Relaxed crystal structures

ErNiAs (P63/mmc), relaxed in r2SCAN:
{"group": "P6_3/mmc", "cell": {"a": 4.008, "c": 15.127}, "sites": [["Er", "2a", 0, 0, 0], ["Er", "2b", 0, 0, 0.25], ["Ni", "4f", "1/3", "2/3", 0.1348], ["As", "4f", "1/3", "2/3", 0.6203]]}

LuNiP (P63/mmc), relaxed in r2SCAN:
{"group": "P6_3/mmc", "cell": {"a": 3.829, "c": 15.061}, "sites": [["Lu", "2a", 0, 0, 0], ["Lu", "2b", 0, 0, 0.25], ["Ni", "4f", "1/3", "2/3", 0.1299], ["P", "4f", "1/3", "2/3", 0.6219]]}

ErPdAs (P63/mmc), relaxed in r2SCAN:
{"group": "P6_3/mmc", "cell": {"a": 4.259, "c": 14.878}, "sites": [["Er", "2a", 0, 0, 0], ["Er", "2b", 0, 0, 0.25], ["Pd", "4f", "1/3", "2/3", 0.1379], ["As", "4f", "1/3", "2/3", 0.6153]]}

ErNiSb (P63/mmc), relaxed in r2SCAN:
{"group": "P6_3/mmc", "cell": {"a": 4.263, "c": 15.539}, "sites": [["Er", "2a", 0, 0, 0], ["Er", "2b", 0, 0, 0.25], ["Ni", "4f", "1/3", "2/3", 0.1501], ["Sb", "4f", "1/3", "2/3", 0.619]]}

ErNiP (P63/mmc), relaxed in r2SCAN:
{"group": "P6_3/mmc", "cell": {"a": 3.853, "c": 15.247}, "sites": [["Er", "2a", 0, 0, 0], ["Er", "2b", 0, 0, 0.25], ["Ni", "4f", "1/3", "2/3", 0.1291], ["P", "4f", "1/3", "2/3", 0.6225]]}
